Relaxed structures: R-3m Sr2NBr(10-11) on Fd-3m Si(100)

4 cells of Sr2NBr(10-11) on 8 of Si(100), with [01-1-1] along [011]; the film is strained by +1.8% and +0.2% in the plane and −0.3% along its normal. The learned potential PET-MAD placed the film on the substrate, for up to three pairs of terminations. DFT then relaxed up to 6 Å on each side of the interface, with the rest of the substrate held and the rest of the film rigid, and the same atoms of each slab alone.

The interface (24 Br, 16 H, 24 N, 136 Si and 48 Sr atoms), relaxed in r2SCAN+rVV10:
248
Lattice="-7.6806 0 0 -3.8403 -15.3612 0 0 0 57.6" pbc="T T F"
H -9.598 -13.702 6.773
H -5.758 -13.702 6.773
H -9.598 -9.861 6.773
H -5.758 -9.861 6.773
H -5.758 -6.021 6.773
H -1.918 -6.021 6.773
H -5.758 -2.181 6.773
H -1.918 -2.181 6.773
H -9.606 -11.671 7.923
H -5.766 -11.671 7.923
H -9.606 -7.83 7.923
H -5.766 -7.83 7.923
H -5.766 -3.99 7.923
H -1.926 -3.99 7.923
H -5.766 -0.15 7.923
H -1.926 -0.15 7.923
Si -9.601 -13.138 8.147
Si -5.761 -13.138 8.147
Si -9.601 -9.298 8.147
Si -5.761 -9.298 8.147
Si -5.761 -5.457 8.147
Si -1.92 -5.457 8.147
Si -5.761 -1.617 8.147
Si -1.92 -1.617 8.147
Si -7.682 -13.466 9.438
Si -3.842 -13.466 9.438
Si -7.682 -9.625 9.438
Si -3.842 -9.625 9.438
Si -7.682 -5.785 9.438
Si -3.842 -5.785 9.438
Si -7.682 -1.945 9.438
Si -3.842 -1.945 9.438
Si -7.68 -11.543 10.794
Si -3.84 -11.543 10.794
Si -7.68 -7.703 10.794
Si -3.84 -7.703 10.794
Si -7.68 -3.863 10.794
Si -3.84 -3.863 10.794
Si -7.68 -0.022 10.794
Si -3.84 -0.022 10.794
Si -9.601 -15.359 12.151
Si -5.761 -15.359 12.151
Si -9.601 -11.519 12.151
Si -5.761 -11.519 12.151
Si -5.761 -7.679 12.151
Si -1.921 -7.679 12.151
Si -5.761 -3.838 12.151
Si -1.921 -3.838 12.151
Si -9.601 -13.441 13.505
Si -5.76 -13.441 13.505
Si -9.601 -9.601 13.505
Si -5.76 -9.601 13.505
Si -5.76 -5.76 13.505
Si -1.92 -5.76 13.505
Si -5.76 -1.92 13.505
Si -1.92 -1.92 13.505
Si -7.681 -13.441 14.863
Si -3.84 -13.441 14.863
Si -7.681 -9.601 14.863
Si -3.84 -9.601 14.863
Si -7.681 -5.76 14.863
Si -3.84 -5.76 14.863
Si -7.681 -1.92 14.863
Si -3.84 -1.92 14.863
Si -7.681 -11.521 16.221
Si -3.84 -11.521 16.221
Si -7.681 -7.681 16.221
Si -3.84 -7.681 16.221
Si -7.681 -3.84 16.221
Si -3.84 -3.84 16.221
Si -3.84 0 16.221
Si 0 0 16.221
Si -9.601 -11.521 17.578
Si -5.76 -11.521 17.578
Si -5.76 -7.681 17.578
Si -1.92 -7.681 17.578
Si -5.76 -3.84 17.578
Si -1.92 -3.84 17.578
Si -5.76 0 17.578
Si -1.92 0 17.578
Si -9.601 -13.441 18.936
Si -5.76 -13.441 18.936
Si -9.601 -9.601 18.936
Si -5.76 -9.601 18.936
Si -5.76 -5.76 18.936
Si -1.92 -5.76 18.936
Si -5.76 -1.92 18.936
Si -1.92 -1.92 18.936
Si -7.681 -13.441 20.294
Si -3.84 -13.441 20.294
Si -7.681 -9.601 20.294
Si -3.84 -9.601 20.294
Si -7.681 -5.76 20.294
Si -3.84 -5.76 20.294
Si -7.681 -1.92 20.294
Si -3.84 -1.92 20.294
Si -7.681 -11.521 21.652
Si -3.84 -11.521 21.652
Si -7.681 -7.681 21.652
Si -3.84 -7.681 21.652
Si -7.681 -3.84 21.652
Si -3.84 -3.84 21.652
Si -3.84 0 21.652
Si 0 0 21.652
Si -9.601 -11.521 23.009
Si -5.76 -11.521 23.009
Si -5.76 -7.681 23.009
Si -1.92 -7.681 23.009
Si -5.76 -3.84 23.009
Si -1.92 -3.84 23.009
Si -5.76 0 23.009
Si -1.92 0 23.009
Si -9.601 -13.441 24.367
Si -5.76 -13.441 24.367
Si -9.601 -9.601 24.367
Si -5.76 -9.601 24.367
Si -5.76 -5.76 24.367
Si -1.92 -5.76 24.367
Si -5.76 -1.92 24.367
Si -1.92 -1.92 24.367
Si -7.68 -13.495 25.744
Si -7.689 -9.603 25.67
Si -7.683 -5.781 25.663
Si -3.835 -2.021 25.702
Si -7.697 -1.848 25.703
Si -3.831 -13.352 25.759
Si -3.836 -9.595 25.809
Si -3.826 -5.796 25.806
Si -7.716 -3.839 26.915
Si -7.648 -11.497 27.032
Si -7.683 -7.692 27.013
Si -3.83 -0.14 27.048
Si -3.882 -15.275 27.066
Si -3.82 -3.872 27.172
Si -3.824 -11.47 27.26
Si -3.768 -7.7 27.25
Si -5.836 -7.776 28.447
Si -5.892 -3.765 28.352
Si -1.787 -3.806 28.445
Si -5.803 -0.196 28.359
Si -9.457 -11.283 28.541
Si -1.93 -0.078 28.459
Si -5.85 -11.468 28.55
Si -9.408 -7.637 28.624
Si -8.735 -13.483 28.884
Si -6.629 -5.754 29.351
Si -6.566 -13.505 29.522
Si -1.184 -1.921 29.744
Si -6.463 -1.996 29.834
Si -6.151 -9.569 29.978
Si -9.048 -5.612 29.988
Si -8.584 -9.41 30.194
Br -3.891 -14.226 31.049
Sr -3.711 -3.233 30.985
Sr -3.436 -7.824 31.148
Br -5.536 -5.679 31.49
Sr -8.702 -15.241 31.621
Sr -9.939 -11.869 31.58
N -1.911 -5.567 31.628
N -9.131 -9.343 31.852
N -3.165 -1.501 32.633
N -8.102 -12.991 32.728
Sr -6.967 -10.87 33.036
Sr -7.925 -6.992 32.973
Sr -1.029 -2.799 32.971
Sr -6.008 -14.555 33.243
Br -4.154 -11.918 34.036
Br -5.025 -8.189 33.953
Br -6.935 -0.474 34.121
Br -6.088 -4.188 34.245
Sr -9.859 -9.464 34.723
Sr -3.133 -5.515 34.679
Sr -4.07 -1.799 34.831
Sr -8.904 -13.287 34.934
N -8.936 -7.159 35.401
N -7.963 -10.861 35.664
N -2.161 -3.413 35.657
N -6.904 -14.79 35.769
Sr -6 -12.536 36.559
Sr -6.96 -8.696 36.559
Sr -7.92 -4.855 36.559
Sr -1.2 -1.015 36.559
Br -10.798 -13.786 37.325
Br -4.077 -9.945 37.325
Br -5.037 -6.105 37.325
Br -5.998 -2.265 37.325
Sr -7.907 -15.038 38.084
Sr -8.867 -11.198 38.084
Sr -2.146 -7.358 38.084
Sr -3.106 -3.518 38.084
N -6.936 -12.756 38.995
N -7.896 -8.915 38.995
N -8.856 -5.075 38.995
N -2.136 -1.235 38.995
Sr -5.01 -14.32 39.905
Sr -5.97 -10.48 39.905
Sr -6.93 -6.639 39.905
Sr -7.89 -2.799 39.905
Br -3.087 -11.73 40.672
Br -4.047 -7.889 40.672
Br -5.008 -4.049 40.672
Br -5.968 -0.209 40.672
Sr -7.877 -12.982 41.431
Sr -8.837 -9.142 41.431
Sr -2.116 -5.302 41.431
Sr -3.076 -1.461 41.431
N -5.946 -14.54 42.342
N -6.906 -10.7 42.342
N -7.866 -6.859 42.342
N -1.146 -3.019 42.342
Sr -4.98 -12.264 43.252
Sr -5.94 -8.424 43.252
Sr -6.9 -4.583 43.252
Sr -7.861 -0.743 43.252
Br -9.778 -13.514 44.019
Br -3.057 -9.674 44.019
Br -4.018 -5.833 44.019
Br -4.978 -1.993 44.019
Sr -6.887 -14.766 44.778
Sr -7.847 -10.926 44.778
Sr -8.807 -7.086 44.778
Sr -2.086 -3.245 44.778
N -5.938 -12.497 45.658
N -6.887 -8.65 45.668
N -7.858 -4.817 45.658
N -1.126 -0.97 45.668
Sr -3.981 -14.018 46.515
Sr -4.914 -10.223 46.547
Sr -5.901 -6.337 46.515
Sr -6.834 -2.542 46.547
Br -8.735 -15.333 47.439
Br -2.975 -7.652 47.439
Br -9.706 -11.415 47.453
Br -3.946 -3.735 47.453
Sr -7.719 -8.883 48.105
Sr -1.958 -1.202 48.105
Sr -6.859 -12.735 48.257
Sr -8.779 -5.054 48.257
N -4.769 -14.245 48.856
N -5.683 -10.386 48.896
N -6.689 -6.564 48.856
N -7.603 -2.705 48.896
Sr -4.039 -12.093 49.855
Sr -5.021 -8.093 49.85
Sr -5.959 -4.412 49.855
Sr -6.941 -0.412 49.85
Br -9.023 -13.353 50.856
Br -3.263 -5.672 50.856

The strained slab of R-3m Sr2NBr(10-11) alone (24 Br, 24 N and 48 Sr atoms), relaxed in r2SCAN+rVV10:
96
Lattice="-7.6806 0 0 -3.8403 -15.3612 0 0 0 33.6" pbc="T T F"
Br -3.842 -13.947 6.591
Br -5.762 -6.266 6.592
Sr -8.846 -15.216 7.639
Sr -3.086 -7.535 7.639
Sr -9.779 -11.539 7.654
Sr -4.018 -3.858 7.654
N -8.106 -13.07 8.645
N -9.125 -9.245 8.599
N -2.346 -5.389 8.645
N -3.364 -1.564 8.599
Sr -6.028 -14.583 9.227
Sr -7.948 -6.902 9.226
Sr -7.068 -10.754 9.378
Sr -1.307 -3.073 9.378
Br -4.151 -11.986 10.018
Br -5.099 -8.213 10
Br -6.071 -4.305 10.018
Br -7.018 -0.532 10
Sr -9.893 -9.414 10.93
Sr -4.133 -1.733 10.93
Sr -8.907 -13.297 10.963
Sr -3.147 -5.617 10.963
N -6.94 -14.818 11.804
N -7.909 -10.98 11.796
N -8.86 -7.138 11.804
N -2.149 -3.299 11.796
Sr -5.992 -12.547 12.687
Sr -6.952 -8.707 12.687
Sr -7.912 -4.867 12.687
Sr -1.191 -1.027 12.687
Br -10.789 -13.797 13.453
Br -4.069 -9.957 13.453
Br -5.029 -6.117 13.453
Br -5.989 -2.276 13.453
Sr -7.898 -15.05 14.212
Sr -8.858 -11.21 14.212
Sr -2.137 -7.369 14.212
Sr -3.098 -3.529 14.212
N -6.928 -12.767 15.123
N -7.888 -8.927 15.123
N -8.848 -5.087 15.123
N -2.127 -1.247 15.123
Sr -5.001 -14.332 16.034
Sr -5.962 -10.491 16.034
Sr -6.922 -6.651 16.034
Sr -7.882 -2.811 16.034
Br -3.079 -11.741 16.8
Br -4.039 -7.901 16.8
Br -4.999 -4.061 16.8
Br -5.959 -0.22 16.8
Sr -7.868 -12.994 17.559
Sr -8.828 -9.153 17.559
Sr -2.107 -5.313 17.559
Sr -3.067 -1.473 17.559
N -5.937 -14.552 18.47
N -6.897 -10.711 18.47
N -7.858 -6.871 18.47
N -1.137 -3.031 18.47
Sr -4.972 -12.275 19.381
Sr -5.932 -8.435 19.381
Sr -6.892 -4.595 19.381
Sr -7.852 -0.755 19.381
Br -9.769 -13.525 20.147
Br -3.049 -9.685 20.147
Br -4.009 -5.845 20.147
Br -4.969 -2.005 20.147
Sr -6.878 -14.778 20.906
Sr -7.838 -10.938 20.906
Sr -8.798 -7.097 20.906
Sr -2.078 -3.257 20.906
N -5.929 -12.509 21.787
N -6.878 -8.662 21.796
N -7.849 -4.828 21.787
N -1.117 -0.981 21.796
Sr -3.972 -14.03 22.644
Sr -5.892 -6.349 22.644
Sr -4.905 -10.234 22.675
Sr -6.825 -2.554 22.675
Br -8.726 -15.345 23.567
Br -9.697 -11.427 23.582
Br -2.966 -7.664 23.567
Br -3.937 -3.747 23.582
Sr -7.71 -8.894 24.233
Sr -1.95 -1.214 24.233
Sr -6.85 -12.747 24.385
Sr -8.77 -5.066 24.385
N -4.76 -14.256 24.984
N -5.674 -10.398 25.024
N -6.68 -6.576 24.984
N -7.594 -2.717 25.024
Sr -4.03 -12.105 25.983
Sr -5.012 -8.104 25.979
Sr -5.95 -4.424 25.983
Sr -6.933 -0.424 25.979
Br -9.014 -13.364 26.984
Br -3.254 -5.684 26.984
